Relaxed structures from a DFT study of the reaction Si-H + H2S → Si-SH + H2 of one molecule with one Si-H bond in hydrogenated amorphous silicon carbonitride (SiCN:H) with 39% H (modelled as Si36N22C28H54)

They can include metastable forms, forms that only their symmetry keeps from distorting, and reference structures, such as a clean host or a free molecule. Many lattices were held, and may come from another functional. Learned potentials proposed many of the starting structures, and made any amorphous part.

A cell of the film after the reaction, with the volatile product taken out (28 C, 54 H, 22 N, 1 S and 36 Si atoms), relaxed in r2SCAN+rVV10:
141
Lattice="11.5693 0.2679 -0.4327 0.2692 11.4984 0.0281 -0.4302 0.0328 11.6362" pbc="T T T"
H 8.125 3.383 0.108
C 7.817 11.078 0.075
Si 8.759 0.998 0.272
C 5.335 6.981 0.329
N 4.914 3.048 0.373
H 0.332 3.505 0.541
H 0.445 5.428 0.615
H 11.363 8.523 0.687
H 3.529 9.79 0.679
C 0.132 2.459 0.758
C 7.949 2.632 0.895
Si 3.369 3.74 0.935
H 10.973 2.747 1.134
Si 3.63 6.86 1.065
H 6.098 6.908 1.112
C 0.682 8.897 1.097
H 4.716 10.892 1.066
C 5.008 0.315 1.217
Si 1.726 1.566 1.176
Si 0.313 10.724 1.169
C 10.121 0.335 1.52
Si 6.237 3.129 1.524
H 8.603 2.98 1.714
Si 6.922 11.041 1.775
N 1.748 11.474 1.823
H 10.65 1.238 1.855
H 6.409 4.561 1.898
C 3.319 5.263 1.947
C 2.872 2.465 2.258
H 3.988 8.99 2.288
H 11.491 6.928 2.382
C 3.394 8.087 2.47
Si 4.285 1.308 2.591
H 4.228 5.118 2.557
Si 1.591 8.492 2.685
N 6.203 9.821 2.835
N 7.74 0.36 2.904
N 5.712 2.263 2.962
H 6.764 9.007 3.088
Si 9.649 11.283 3.195
C 0.838 6.938 3.345
H 9.614 9.796 3.265
Si 2.055 5.534 3.396
Si 2.088 11.37 3.502
H 5.546 6.849 3.559
H 8.438 2.982 3.667
N 1.417 9.82 3.8
C 3.62 0.144 3.906
Si 2.054 2.706 3.897
N 1.101 4.151 3.88
Si 6.876 1.435 3.961
Si 4.236 7.384 4.013
N 1.022 1.298 4.118
H 6.017 4.225 4.15
Si 5.3 10.429 4.242
H 0.566 7.058 4.404
N 7.984 2.607 4.502
H 10.719 5.743 4.628
N 3.251 5.989 4.629
H 1.103 9.545 4.717
N 10.529 11.73 4.757
Si 11.355 1.597 4.87
N 10.506 3.105 4.876
C 5.887 0.447 5.162
Si -0.052 4.251 5.216
H 9.541 8.644 5.213
C 4.708 8.847 5.163
C 3.174 2.85 5.446
S 5.992 4.712 5.402
Si 4.136 1.142 5.461
Si 3.896 4.67 5.609
Si 8.98 3.103 5.801
H 8.724 5.617 5.769
H 3.847 9.131 5.785
H 5.488 8.479 5.85
H 8.339 9.742 5.911
H 6.481 0.282 6.069
C 9.338 9.313 6.055
H 1.53 10.156 6.212
Si 10.646 10.636 6.197
H 0.801 8.534 6.305
C 8.883 4.831 6.511
N 0.867 4.244 6.68
C 0.791 9.542 6.745
N 0.696 1.464 6.787
N 3.788 0.363 6.948
Si 1.838 2.815 6.875
H 1.403 5.088 6.882
H 9.837 5.026 7.018
H 9.319 8.705 6.966
H 4.472 10.929 7.003
N 8.476 2.126 7.197
H 8.089 4.913 7.258
N 3.72 5.085 7.28
H 7.647 2.662 7.492
H 3.864 6.063 7.518
H 7.098 11.022 7.95
C 10.592 11.508 7.888
H 5.417 3.226 8.147
Si 0.286 0.858 8.339
H 2.876 8.684 8.31
Si 8.757 0.907 8.394
Si 1.651 9.536 8.399
Si 3.255 0.839 8.496
C 2.739 2.661 8.495
Si 4.129 3.908 8.485
H 0.654 6.08 8.735
N 7.71 11.306 8.708
H 11.172 5.021 8.834
C 2.021 11.3 8.883
H 9.253 8.625 9.147
H 5.531 1.203 9.31
H 10.787 6.709 9.255
Si 10.874 10.366 9.418
N 0.124 2.186 9.521
C 0.029 5.719 9.557
N 0.595 8.909 9.658
C 4.637 0.762 9.76
H 4.319 4.628 9.756
H 6.624 9.247 9.835
H 8.457 2.634 10.049
C 9.376 9.367 9.952
H 5.151 11.201 9.96
Si 1.712 2.718 10.059
Si 7.734 10.211 10.088
C 8.946 1.653 10.151
Si 10.742 1.84 10.429
H 3.541 9.488 10.623
Si 1.872 11.292 10.713
H 9.641 8.797 10.847
N 1.935 4.093 11.129
Si 1 5.561 11.124
C 0.009 11.306 11.07
H 5.076 6.208 11.242
Si 1.334 8.546 11.224
H 6.562 11.659 11.23
C 2.267 1.406 11.252
C 2.723 9.754 11.303
Si 4.104 1.431 11.425
N 1.969 6.957 11.434
H 5.044 7.969 11.448

A cell of the film after the reaction, with the volatile product taken out (28 C, 54 H, 22 N, 1 S and 36 Si atoms), relaxed in r2SCAN+rVV10:
141
Lattice="11.5693 0.2679 -0.4327 0.2692 11.4984 0.0281 -0.4302 0.0328 11.6362" pbc="T T T"
H 8.141 3.389 0.11
C 7.821 11.079 0.066
Si 8.763 1 0.262
C 5.339 6.98 0.32
N 4.918 3.05 0.362
H 0.337 3.507 0.529
H 0.429 5.434 0.567
C 0.135 2.461 0.747
H 11.368 8.524 0.677
H 3.533 9.793 0.67
C 7.955 2.632 0.889
Si 3.372 3.741 0.924
H 10.976 2.751 1.123
Si 3.634 6.86 1.057
H 6.102 6.914 1.103
C 0.686 8.899 1.088
H 4.721 10.893 1.055
C 5.012 0.316 1.206
Si 1.729 1.567 1.166
Si 0.316 10.726 1.159
C 10.125 0.336 1.51
Si 6.241 3.131 1.514
H 8.604 2.968 1.717
H 10.653 1.24 1.845
Si 6.926 11.043 1.766
N 1.751 11.475 1.813
H 6.413 4.563 1.887
C 3.321 5.263 1.938
C 2.875 2.466 2.247
H 3.992 8.991 2.279
H 11.496 6.927 2.364
H 4.23 5.117 2.548
C 3.398 8.088 2.461
Si 4.288 1.309 2.581
Si 1.594 8.493 2.676
N 6.207 9.823 2.825
N 7.744 0.363 2.895
N 5.714 2.265 2.951
H 6.77 9.01 3.08
Si 9.652 11.285 3.185
C 0.84 6.938 3.332
H 9.616 9.797 3.254
Si 2.057 5.534 3.386
H 5.548 6.851 3.548
Si 2.092 11.371 3.493
H 8.411 3.017 3.661
N 1.42 9.821 3.79
C 3.624 0.146 3.895
Si 2.058 2.707 3.886
N 1.104 4.151 3.869
Si 6.878 1.438 3.951
Si 4.239 7.386 4.003
N 1.026 1.298 4.109
H 6.037 4.27 4.144
Si 5.304 10.431 4.232
H 0.562 7.057 4.389
N 7.978 2.618 4.496
H 10.719 5.741 4.617
N 3.253 5.991 4.618
H 1.1 9.548 4.706
N 10.532 11.73 4.747
Si 11.358 1.596 4.86
N 10.507 3.103 4.864
C 5.891 0.448 5.153
Si -0.051 4.249 5.204
H 9.536 8.65 5.202
C 4.711 8.848 5.154
C 3.178 2.852 5.436
S 5.995 4.729 5.405
Si 4.14 1.144 5.45
Si 3.897 4.674 5.6
Si 8.984 3.1 5.792
H 8.731 5.615 5.779
H 5.489 8.481 5.842
H 3.849 9.133 5.774
H 8.34 9.747 5.91
C 9.339 9.316 6.048
H 6.485 0.283 6.058
H 1.533 10.152 6.201
Si 10.649 10.637 6.189
H 0.801 8.531 6.298
C 8.891 4.822 6.514
N 0.868 4.241 6.667
C 0.792 9.54 6.737
N 0.699 1.463 6.777
N 3.789 0.364 6.936
Si 1.841 2.814 6.863
H 1.4 5.086 6.873
H 9.847 5.013 7.019
H 9.322 8.704 6.956
H 4.468 10.928 6.989
N 8.47 2.109 7.176
H 8.099 4.898 7.263
N 3.718 5.086 7.272
H 7.617 2.621 7.444
H 3.866 6.064 7.511
H 7.094 11.025 7.945
C 10.596 11.508 7.88
H 5.417 3.221 8.121
Si 0.29 0.859 8.329
H 2.879 8.683 8.301
Si 8.759 0.904 8.384
Si 1.653 9.536 8.39
Si 3.258 0.839 8.485
C 2.742 2.66 8.484
Si 4.133 3.905 8.471
H 0.728 6.107 8.711
N 7.713 11.303 8.7
H 11.237 5.034 8.758
C 2.025 11.3 8.874
H 9.258 8.624 9.141
H 10.829 6.714 9.188
H 5.534 1.205 9.299
Si 10.878 10.367 9.41
N 0.127 2.187 9.51
C 0.079 5.73 9.507
N 0.599 8.91 9.65
C 4.64 0.764 9.749
H 4.335 4.619 9.744
H 6.628 9.244 9.829
C 9.38 9.367 9.944
H 5.157 11.204 9.949
H 8.459 2.634 10.038
Si 1.715 2.719 10.048
C 8.948 1.654 10.14
Si 7.737 10.21 10.081
Si 10.745 1.842 10.419
H 3.545 9.49 10.615
Si 1.875 11.293 10.703
H 9.647 8.798 10.84
N 1.94 4.095 11.117
Si 1.009 5.565 11.097
C 0.012 11.307 11.061
C 2.27 1.407 11.242
H 5.081 6.201 11.239
Si 1.338 8.548 11.216
H 6.566 11.66 11.221
C 2.727 9.756 11.294
Si 4.108 1.433 11.415
N 1.974 6.959 11.425
H 5.046 7.964 11.432

A cell of the film after the gas was taken out (28 C, 54 H, 22 N and 36 Si atoms), relaxed in r2SCAN+rVV10:
140
Lattice="11.5693 0.2679 -0.4327 0.2692 11.4984 0.0281 -0.4302 0.0328 11.6362" pbc="T T T"
C 7.822 11.065 0.018
Si 8.766 0.981 0.216
H 8.221 3.396 0.184
C 5.324 6.891 0.236
N 4.909 2.981 0.297
H 0.347 3.455 0.47
H 0.429 5.357 0.489
H 11.368 8.452 0.626
H 3.512 9.734 0.609
C 0.134 2.41 0.682
C 7.963 2.591 0.891
Si 3.362 3.67 0.851
Si 3.624 6.781 0.985
H 6.094 6.809 1.01
C 0.681 8.834 1.032
H 4.732 10.814 0.984
C 5 0.249 1.143
Si 1.714 1.502 1.095
H 10.968 2.701 1.052
Si 0.299 10.664 1.1
C 10.117 0.286 1.458
Si 6.224 3.074 1.461
Si 6.927 11.018 1.719
N 1.734 11.412 1.749
H 10.659 1.18 1.797
H 8.53 2.842 1.807
H 6.379 4.506 1.841
C 3.308 5.187 1.869
C 2.852 2.397 2.177
H 4.012 8.905 2.215
H 11.512 6.85 2.323
C 3.416 8.003 2.401
Si 4.26 1.237 2.511
H 4.225 5.035 2.467
Si 1.603 8.421 2.616
N 6.226 9.768 2.755
N 7.737 0.355 2.868
N 5.667 2.204 2.882
H 6.819 8.981 3.021
Si 9.631 11.248 3.131
H 9.576 9.76 3.199
Si 2.063 5.452 3.337
C 0.858 6.866 3.286
Si 2.065 11.303 3.428
H 5.579 6.724 3.574
N 1.409 9.748 3.728
Si 2.033 2.628 3.816
N 1.085 4.078 3.815
C 3.868 11.557 3.845
Si 6.821 1.415 3.902
Si 4.246 7.289 3.949
N 0.987 1.232 4.045
H 7.268 3.593 4.176
Si 5.291 10.351 4.152
H 0.581 6.995 4.342
N 7.67 2.74 4.564
H 10.71 5.684 4.589
N 3.285 5.882 4.558
H 1.125 9.463 4.652
N 10.487 11.691 4.698
Si 11.322 1.547 4.808
N 10.445 3.05 4.822
H 5.398 4.384 4.9
C 5.86 0.35 5.073
C 4.694 8.77 5.08
Si -0.074 4.18 5.152
H 9.498 8.61 5.153
Si 4.111 1.033 5.376
C 3.174 2.742 5.351
Si 4.009 4.503 5.414
H 8.551 5.566 5.482
Si 8.904 3.096 5.699
H 3.812 9.066 5.668
H 5.456 8.432 5.802
H 8.298 9.713 5.85
H 6.466 0.186 5.972
C 9.294 9.279 5.996
H 1.486 10.106 6.143
Si 10.61 10.594 6.138
H 0.751 8.483 6.226
C 8.616 4.839 6.298
N 0.883 4.172 6.599
N 0.684 1.409 6.709
H 1.438 5.02 6.732
C 0.748 9.488 6.674
Si 1.851 2.74 6.784
H 7.665 4.867 6.845
N 3.758 0.254 6.863
H 9.275 8.671 6.907
H 4.437 10.818 6.919
H 9.407 5.167 6.982
N 8.474 2.057 7.081
N 4.007 4.911 7.095
H 7.509 2.394 7.219
H 4.162 5.88 7.355
C 10.583 11.466 7.827
H 5.443 2.868 7.87
H 7.089 11.012 7.889
H 2.84 8.611 8.224
Si 0.281 0.804 8.264
Si 8.76 0.887 8.328
Si 4.265 3.693 8.295
Si 1.62 9.47 8.324
Si 3.245 0.746 8.414
C 2.763 2.581 8.396
H 0.705 6.04 8.628
N 7.706 11.294 8.645
H 11.212 4.976 8.684
C 2.003 11.23 8.809
H 10.82 6.659 9.126
H 9.224 8.587 9.092
H 5.526 1.089 9.24
N 0.136 2.134 9.44
C 0.063 5.668 9.433
Si 10.859 10.32 9.352
H 4.607 4.357 9.568
N 0.572 8.852 9.592
C 4.621 0.672 9.688
H 6.607 9.243 9.775
C 9.355 9.335 9.889
H 5.122 11.112 9.912
H 8.464 2.623 9.995
Si 1.733 2.66 9.966
Si 7.724 10.2 10.027
C 8.946 1.637 10.086
Si 10.746 1.8 10.354
H 3.53 9.429 10.555
Si 1.86 11.232 10.639
H 9.617 8.769 10.79
N 1.953 4.039 11.03
Si 1.004 5.498 11.018
C -0.003 11.256 11.003
H 5.05 6.119 11.145
C 2.262 1.345 11.172
Si 1.322 8.486 11.153
C 2.71 9.695 11.231
H 6.565 11.647 11.179
Si 4.098 1.364 11.35
N 1.96 6.897 11.358
H 5.036 7.88 11.358
